Relaxed structures from a DFT study of AlHF adsorbed on Al-terminated Al3Ta(110)

They can include metastable forms and reference structures, such as a clean host or a free molecule. Learned potentials proposed many of the starting structures, and made any amorphous part.

A slab (Al67FHTa18), relaxed in rev-vdW-DF2 with the first 48 atoms held:
87
Lattice="10.8783 0 0 -2.7196 12.8247 0 0 0 25" pbc="T T F"
Al 1.36 2.138 6
Al 4.079 2.138 6
Al 6.799 2.138 6
Al 9.518 2.138 6
Al -1.36 6.412 6
Al 1.36 6.412 6
Al 4.079 6.412 6
Al 6.799 6.412 6
Al -1.36 10.687 6
Al 1.36 10.687 6
Al 4.079 10.687 6
Al 6.799 10.687 6
Al 0 0 7.36
Ta 2.72 0 7.36
Al 5.439 0 7.36
Ta 8.159 0 7.36
Ta 0 4.275 7.36
Al 2.72 4.275 7.36
Ta 5.439 4.275 7.36
Al 8.159 4.275 7.36
Al 0 8.55 7.36
Ta 2.72 8.55 7.36
Al 5.439 8.55 7.36
Ta 8.159 8.55 7.36
Al 1.36 2.138 8.72
Al 4.079 2.138 8.72
Al 6.799 2.138 8.72
Al 9.518 2.138 8.72
Al -1.36 6.412 8.72
Al 1.36 6.412 8.72
Al 4.079 6.412 8.72
Al 6.799 6.412 8.72
Al -1.36 10.687 8.72
Al 1.36 10.687 8.72
Al 4.079 10.687 8.72
Al 6.799 10.687 8.72
Ta 0 0 10.079
Al 2.72 0 10.079
Ta 5.439 0 10.079
Al 8.159 0 10.079
Al 0 4.275 10.079
Ta 2.72 4.275 10.079
Al 5.439 4.275 10.079
Ta 8.159 4.275 10.079
Ta 0 8.55 10.079
Al 2.72 8.55 10.079
Ta 5.439 8.55 10.079
Al 8.159 8.55 10.079
Al 1.357 2.141 11.395
Al 4.081 2.136 11.409
Al 6.8 2.134 11.399
Al 9.521 2.134 11.428
Al -1.358 6.408 11.421
Al 1.359 6.416 11.4
Al 4.084 6.416 11.413
Al 6.801 6.414 11.415
Al -1.361 10.686 11.416
Al 1.361 10.686 11.41
Al 4.079 10.686 11.412
Al 6.8 10.686 11.415
Ta 8.152 0.005 12.793
Ta 0.013 4.264 12.809
Ta 5.448 4.277 12.781
Ta 2.728 8.557 12.785
Ta 8.161 8.55 12.786
Ta 0.003 12.821 12.78
Al 10.875 0.01 13.029
Al 8.159 4.248 12.973
Al 2.746 4.287 12.971
Al 0.003 8.562 13.017
Al 5.446 8.551 13.014
Al 2.712 12.815 12.998
Al 1.417 2.109 14.001
Al 6.76 2.12 14.021
Al 1.392 6.453 14.025
Al 4.087 10.695 14.05
Al 4.089 2.139 14.052
Al 9.45 2.081 14.143
Al 4.096 6.416 14.056
Al 6.802 6.405 14.059
Al 9.507 6.445 14.062
Al -1.359 10.689 14.055
Al 1.362 10.686 14.053
Al 6.803 10.693 14.057
Al -0.074 4.132 15.48
F 9.641 2.753 15.914
H 0.499 4.609 16.887

A slab (Al67FHTa18), relaxed in rev-vdW-DF2 with the first 48 atoms held:
87
Lattice="10.8783 0 0 -2.7196 12.8247 0 0 0 25" pbc="T T F"
Al 1.36 2.138 6
Al 4.079 2.138 6
Al 6.799 2.138 6
Al 9.518 2.138 6
Al -1.36 6.412 6
Al 1.36 6.412 6
Al 4.079 6.412 6
Al 6.799 6.412 6
Al -1.36 10.687 6
Al 1.36 10.687 6
Al 4.079 10.687 6
Al 6.799 10.687 6
Al 0 0 7.36
Ta 2.72 0 7.36
Al 5.439 0 7.36
Ta 8.159 0 7.36
Ta 0 4.275 7.36
Al 2.72 4.275 7.36
Ta 5.439 4.275 7.36
Al 8.159 4.275 7.36
Al 0 8.55 7.36
Ta 2.72 8.55 7.36
Al 5.439 8.55 7.36
Ta 8.159 8.55 7.36
Al 1.36 2.138 8.72
Al 4.079 2.138 8.72
Al 6.799 2.138 8.72
Al 9.518 2.138 8.72
Al -1.36 6.412 8.72
Al 1.36 6.412 8.72
Al 4.079 6.412 8.72
Al 6.799 6.412 8.72
Al -1.36 10.687 8.72
Al 1.36 10.687 8.72
Al 4.079 10.687 8.72
Al 6.799 10.687 8.72
Ta 0 0 10.079
Al 2.72 0 10.079
Ta 5.439 0 10.079
Al 8.159 0 10.079
Al 0 4.275 10.079
Ta 2.72 4.275 10.079
Al 5.439 4.275 10.079
Ta 8.159 4.275 10.079
Ta 0 8.55 10.079
Al 2.72 8.55 10.079
Ta 5.439 8.55 10.079
Al 8.159 8.55 10.079
Al 1.357 2.135 11.41
Al 4.083 2.145 11.41
Al 6.797 2.135 11.43
Al 9.515 2.132 11.403
Al -1.361 6.412 11.417
Al 1.358 6.413 11.414
Al 4.077 6.418 11.396
Al 6.799 6.409 11.409
Al -1.358 10.685 11.411
Al 1.36 10.684 11.412
Al 4.08 10.691 11.414
Al 6.803 10.687 11.413
Ta 8.176 0.001 12.782
Ta -0.005 4.273 12.783
Ta 5.429 4.287 12.807
Ta 2.716 8.556 12.787
Ta 8.163 8.554 12.787
Ta 0.004 12.817 12.782
Al 8.159 4.241 12.992
Al 2.701 4.277 12.976
Al -0.001 8.549 13.009
Al 5.438 8.565 13.015
Al -2.706 12.814 12.998
Al 2.727 12.817 13.02
Al 4.054 2.102 14.03
Al 9.569 2.116 14.027
Al 4.051 6.444 14.019
Al 6.827 6.457 14.037
Al 1.368 2.136 14.053
Al -1.358 6.406 14.059
Al 1.349 6.413 14.054
Al -1.358 10.685 14.052
Al 1.363 10.687 14.053
Al 4.085 10.691 14.057
Al 6.8 10.695 14.052
Al 6.875 2.03 14.174
Al 5.729 4.021 15.412
H 6.802 2.665 15.823
F 5.259 4.577 16.918

A slab (Al67FHTa18), relaxed in rev-vdW-DF2 with the first 48 atoms held:
87
Lattice="10.8783 0 0 -2.7196 12.8247 0 0 0 25" pbc="T T F"
Al 1.36 2.138 6
Al 4.079 2.138 6
Al 6.799 2.138 6
Al 9.518 2.138 6
Al -1.36 6.412 6
Al 1.36 6.412 6
Al 4.079 6.412 6
Al 6.799 6.412 6
Al -1.36 10.687 6
Al 1.36 10.687 6
Al 4.079 10.687 6
Al 6.799 10.687 6
Al 0 0 7.36
Ta 2.72 0 7.36
Al 5.439 0 7.36
Ta 8.159 0 7.36
Ta 0 4.275 7.36
Al 2.72 4.275 7.36
Ta 5.439 4.275 7.36
Al 8.159 4.275 7.36
Al 0 8.55 7.36
Ta 2.72 8.55 7.36
Al 5.439 8.55 7.36
Ta 8.159 8.55 7.36
Al 1.36 2.138 8.72
Al 4.079 2.138 8.72
Al 6.799 2.138 8.72
Al 9.518 2.138 8.72
Al -1.36 6.412 8.72
Al 1.36 6.412 8.72
Al 4.079 6.412 8.72
Al 6.799 6.412 8.72
Al -1.36 10.687 8.72
Al 1.36 10.687 8.72
Al 4.079 10.687 8.72
Al 6.799 10.687 8.72
Ta 0 0 10.079
Al 2.72 0 10.079
Ta 5.439 0 10.079
Al 8.159 0 10.079
Al 0 4.275 10.079
Ta 2.72 4.275 10.079
Al 5.439 4.275 10.079
Ta 8.159 4.275 10.079
Ta 0 8.55 10.079
Al 2.72 8.55 10.079
Ta 5.439 8.55 10.079
Al 8.159 8.55 10.079
Al 1.362 2.143 11.415
Al 4.079 2.143 11.414
Al 6.798 2.135 11.441
Al 9.52 2.141 11.396
Al 1.358 6.41 11.412
Al 4.079 6.415 11.417
Al 6.792 6.417 11.422
Al 9.515 6.412 11.417
Al -1.364 10.682 11.405
Al 1.356 10.686 11.395
Al 4.085 10.685 11.411
Al 6.797 10.685 11.432
Ta 5.448 12.807 12.714
Ta 2.719 0.002 12.774
Ta -0.001 4.283 12.79
Ta 5.431 4.278 12.797
Ta 2.704 8.553 12.788
Ta 8.153 8.566 12.81
Al 2.721 12.817 12.95
Al 2.718 4.275 13.016
Al 8.152 4.26 13.044
Al -0.01 8.538 12.994
Al -2.717 12.816 12.958
Al 5.439 8.6 13.074
Al 9.538 2.145 14.028
Al -1.35 10.688 14.031
Al 1.319 10.682 14.02
Al 1.36 2.128 14.056
Al 4.078 2.128 14.061
Al 1.358 6.42 14.05
Al 4.078 6.42 14.053
Al 6.791 6.419 14.059
Al 9.506 6.418 14.054
Al 3.99 10.666 14.103
Al 6.792 2.132 14.151
Al 6.829 10.738 14.163
Al 5.171 12.636 15.38
H 3.991 11.462 15.831
F 6.575 11.537 15.925
